Relaxed structures: Co4N

Biaxial strain was applied to Co4N in the (111) plane. Positive strain is tensile. The atoms and the rest of the lattice relaxed, so that the only stress is the imposed one.

Co4N (Pm-3m), -3% biaxial strain in the (111) plane, spin-polarized, relaxed in r2SCAN (our DFT code):
{"group": "R-3m", "cell": {"a": 5.081, "c": 6.637}, "sites": [["Co", "3a", 0, 0, 0], ["Co", "9e", 0, 0.5, 0], ["N", "3b", 0, 0, 0.5]]}

Co4N (Pm-3m), -3% biaxial strain in the (111) plane, spin-polarized, relaxed in PBEsol (our DFT code):
{"group": "R-3m", "cell": {"a": 5.034, "c": 6.573}, "sites": [["Co", "3a", 0, 0, 0], ["Co", "9e", 0, 0.5, 0], ["N", "3b", 0, 0, 0.5]]}

Co4N (Pm-3m), -3% biaxial strain in the (111) plane, spin-polarized, relaxed in AM05 (VASP):
{"group": "R-3m", "cell": {"a": 5.025, "c": 6.556}, "sites": [["Co", "3a", 0, 0, 0], ["Co", "9e", 0, 0.5, 0], ["N", "3b", 0, 0, 0.5]]}

Co4N (Pm-3m), -3% biaxial strain in the (111) plane, spin-polarized, relaxed in r2SCAN+rVV10 (our DFT code):
{"group": "R-3m", "cell": {"a": 5.067, "c": 6.618}, "sites": [["Co", "3a", 0, 0, 0], ["Co", "9e", 0, 0.5, 0], ["N", "3b", 0, 0, 0.5]]}

Co4N (Pm-3m), -1.5% biaxial strain in the (111) plane, spin-polarized, relaxed in r2SCAN (our DFT code):
{"group": "R-3m", "cell": {"a": 5.16, "c": 6.538}, "sites": [["Co", "3a", 0, 0, 0], ["Co", "9e", 0, 0.5, 0], ["N", "3b", 0, 0, 0.5]]}

Co4N (Pm-3m), -1.5% biaxial strain in the (111) plane, spin-polarized, relaxed in PBEsol (our DFT code):
{"group": "R-3m", "cell": {"a": 5.112, "c": 6.459}, "sites": [["Co", "3a", 0, 0, 0], ["Co", "9e", 0, 0.5, 0], ["N", "3b", 0, 0, 0.5]]}

Co4N (Pm-3m), -1.5% biaxial strain in the (111) plane, spin-polarized, relaxed in AM05 (VASP):
{"group": "R-3m", "cell": {"a": 5.103, "c": 6.445}, "sites": [["Co", "3a", 0, 0, 0], ["Co", "9e", 0, 0.5, 0], ["N", "3b", 0, 0, 0.5]]}

Co4N (Pm-3m), -1.5% biaxial strain in the (111) plane, spin-polarized, relaxed in r2SCAN+rVV10 (our DFT code):
{"group": "R-3m", "cell": {"a": 5.145, "c": 6.519}, "sites": [["Co", "3a", 0, 0, 0], ["Co", "9e", 0, 0.5, 0], ["N", "3b", 0, 0, 0.5]]}

Co4N (Pm-3m), +1.5% biaxial strain in the (111) plane, spin-polarized, relaxed in r2SCAN (our DFT code):
{"group": "R-3m", "cell": {"a": 5.317, "c": 6.315}, "sites": [["Co", "3a", 0, 0, 0], ["Co", "9e", 0, 0.5, 0], ["N", "3b", 0, 0, 0.5]]}

Co4N (Pm-3m), +1.5% biaxial strain in the (111) plane, spin-polarized, relaxed in PBEsol (our DFT code):
{"group": "R-3m", "cell": {"a": 5.268, "c": 6.262}, "sites": [["Co", "3a", 0, 0, 0], ["Co", "9e", 0, 0.5, 0], ["N", "3b", 0, 0, 0.5]]}

Co4N (Pm-3m), +1.5% biaxial strain in the (111) plane, spin-polarized, relaxed in AM05 (VASP):
{"group": "R-3m", "cell": {"a": 5.258, "c": 6.251}, "sites": [["Co", "3a", 0, 0, 0], ["Co", "9e", 0, 0.5, 0], ["N", "3b", 0, 0, 0.5]]}

Co4N (Pm-3m), +1.5% biaxial strain in the (111) plane, spin-polarized, relaxed in r2SCAN+rVV10 (our DFT code):
{"group": "R-3m", "cell": {"a": 5.302, "c": 6.297}, "sites": [["Co", "3a", 0, 0, 0], ["Co", "9e", 0, 0.5, 0], ["N", "3b", 0, 0, 0.5]]}

Co4N (Pm-3m), +3% biaxial strain in the (111) plane, spin-polarized, relaxed in r2SCAN (our DFT code):
{"group": "R-3m", "cell": {"a": 5.396, "c": 6.234}, "sites": [["Co", "3a", 0, 0, 0], ["Co", "9e", 0, 0.5, 0], ["N", "3b", 0, 0, 0.5]]}

Co4N (Pm-3m), +3% biaxial strain in the (111) plane, spin-polarized, relaxed in PBEsol (our DFT code):
{"group": "R-3m", "cell": {"a": 5.346, "c": 6.17}, "sites": [["Co", "3a", 0, 0, 0], ["Co", "9e", 0, 0.5, 0], ["N", "3b", 0, 0, 0.5]]}

Co4N (Pm-3m), +3% biaxial strain in the (111) plane, spin-polarized, relaxed in AM05 (VASP):
{"group": "R-3m", "cell": {"a": 5.336, "c": 6.162}, "sites": [["Co", "3a", 0, 0, 0], ["Co", "9e", 0, 0.5, 0], ["N", "3b", 0, 0, 0.5]]}

Co4N (Pm-3m), +3% biaxial strain in the (111) plane, spin-polarized, relaxed in r2SCAN+rVV10 (our DFT code):
{"group": "R-3m", "cell": {"a": 5.38, "c": 6.215}, "sites": [["Co", "3a", 0, 0, 0], ["Co", "9e", 0, 0.5, 0], ["N", "3b", 0, 0, 0.5]]}

Co4N (Pm-3m), +3% biaxial strain in the (111) plane, other dimensions held, spin-polarized, relaxed in r2SCAN (our DFT code):
{"group": "R-3m", "cell": {"a": 5.396, "c": 6.416}, "sites": [["Co", "3a", 0, 0, 0], ["Co", "9e", 0, 0.5, 0], ["N", "3b", 0, 0, 0.5]]}

Co4N (Pm-3m), +3% biaxial strain in the (111) plane, other dimensions held, spin-polarized, relaxed in PBEsol (our DFT code):
{"group": "R-3m", "cell": {"a": 5.346, "c": 6.357}, "sites": [["Co", "3a", 0, 0, 0], ["Co", "9e", 0, 0.5, 0], ["N", "3b", 0, 0, 0.5]]}

Co4N (Pm-3m), +3% biaxial strain in the (111) plane, other dimensions held, spin-polarized, relaxed in AM05 (VASP):
{"group": "R-3m", "cell": {"a": 5.336, "c": 6.345}, "sites": [["Co", "3a", 0, 0, 0], ["Co", "9e", 0, 0.5, 0], ["N", "3b", 0, 0, 0.5]]}

Co4N (Pm-3m), +3% biaxial strain in the (111) plane, other dimensions held, spin-polarized, relaxed in r2SCAN+rVV10 (our DFT code):
{"group": "R-3m", "cell": {"a": 5.38, "c": 6.397}, "sites": [["Co", "3a", 0, 0, 0], ["Co", "9e", 0, 0.5, 0], ["N", "3b", 0, 0, 0.5]]}
